Relaxed surfaces of RaFrPSiN4 (Cmc21)

Miller indices refer to the conventional cell with roughly a = 5.5 Å, b = 12.6 Å, c = 7.7 Å. A slab's termination, or an adsorbate's site, needn't be the most stable one. Unless it was free, the lattice is the bulk crystal's, which may come from another functional.

A (010) slab (4 Fr, 16 N, 4 P, 4 Ra and 4 Si atoms), relaxed in r2SCAN+rVV10:
32
Lattice="5.5148 0 0 0 7.6456 0 0 0 27.8872" pbc="T T F"
Fr 0 4.122 8.147
Ra 2.757 7.213 8.947
N 2.757 4.335 9.535
N 0 7.078 9.632
N 1.434 1.921 9.781
N 4.081 1.921 9.781
Si 0 1.097 10.237
P 2.757 2.792 10.188
Si 2.757 4.922 11.204
P 0 6.59 11.244
N 1.326 5.743 11.681
N 4.189 5.743 11.681
N 2.757 3.271 11.799
N 0 0.487 11.902
Ra 0 3.361 12.614
Fr 2.757 0.509 13.053
Fr 2.757 4.332 14.834
Ra 0 7.184 15.274
N 0 4.309 15.985
N 2.757 7.094 16.088
N 1.326 1.921 16.206
N 4.189 1.921 16.206
P 0 2.767 16.643
Si 2.757 1.099 16.683
Si 0 4.92 17.65
P 2.757 6.614 17.699
N 1.434 5.743 18.106
N 4.081 5.743 18.106
N 0 3.256 18.255
N 2.757 0.513 18.353
Ra 2.757 3.39 18.941
Fr 0 0.299 19.74

A (010) slab (6 Fr, 24 N, 6 P, 6 Ra and 6 Si atoms), relaxed in r2SCAN+rVV10 with the first 18 atoms held:
48
Lattice="5.5148 0 0 0 7.6456 0 0 0 34.3889" pbc="T T F"
Fr 2.757 0.484 13.036
Fr 2.757 4.306 14.852
Ra 0 7.193 15.289
N 0 4.308 15.999
N 2.757 7.086 16.122
N 1.321 1.904 16.243
N 4.193 1.904 16.243
Si 2.757 1.094 16.724
P 0 2.767 16.665
Si 0 4.917 17.665
P 2.757 6.59 17.724
N 1.436 5.727 18.146
N 4.079 5.727 18.146
N 0 3.263 18.267
N 2.757 0.485 18.39
Ra 2.757 3.37 19.099
Fr 0 0.484 19.537
Fr 0 4.306 21.353
Fr 0 4.106 8.14
Ra 2.757 7.197 8.939
N 2.757 4.318 9.526
N 0 7.062 9.622
N 1.434 1.904 9.771
N 4.081 1.904 9.771
Si 0 1.08 10.227
P 2.757 2.774 10.179
Si 2.757 4.904 11.195
P 0 6.573 11.234
N 1.326 5.726 11.671
N 4.189 5.726 11.671
N 2.757 3.253 11.79
N 0 0.469 11.892
Ra 0 3.352 12.604
Ra 2.757 7.175 21.785
N 2.757 4.292 22.497
N 0 7.076 22.599
N 1.431 1.903 22.718
N 4.083 1.903 22.718
Si 0 1.081 23.194
P 2.757 2.75 23.155
Si 2.757 4.903 24.162
P 0 6.597 24.21
N 1.324 5.726 24.618
N 4.191 5.726 24.618
N 2.757 3.239 24.767
N 0 0.495 24.863
Ra 0 3.374 25.45
Fr 2.757 0.284 26.249
